Relaxed surfaces of Sr3As4O12I2 (P-3)

Miller indices refer to the conventional cell with roughly a = 4.8 Å, c = 17.6 Å. A slab's termination, or an adsorbate's site, needn't be the most stable one. Unless it was free, the lattice is the bulk crystal's, which may come from another functional.

A (0001) slab (4 As, 2 I, 12 O and 3 Sr atoms), relaxed in r2SCAN+rVV10:
21
Lattice="4.8493 0 0 -2.4246 4.1996 0 0 0 29.8552" pbc="T T F"
I 2.425 1.4 7.694
Sr 0 0 9.474
O -0.915 1.592 11.179
O 1.503 2.611 11.179
O -0.589 4.196 11.179
As 2.425 1.4 12.207
As 0 2.8 12.217
O 2.992 0.002 13.249
O 0.93 1.608 13.249
O 3.352 2.59 13.249
Sr 0 0 14.928
O -0.927 1.609 16.606
O 1.494 2.592 16.606
O -0.567 4.198 16.606
As 2.425 1.4 17.638
As 0 2.8 17.648
O 3.013 0.004 18.676
O 0.921 1.588 18.676
O 3.339 2.608 18.676
Sr 0 0 20.381
I 0 2.8 22.161
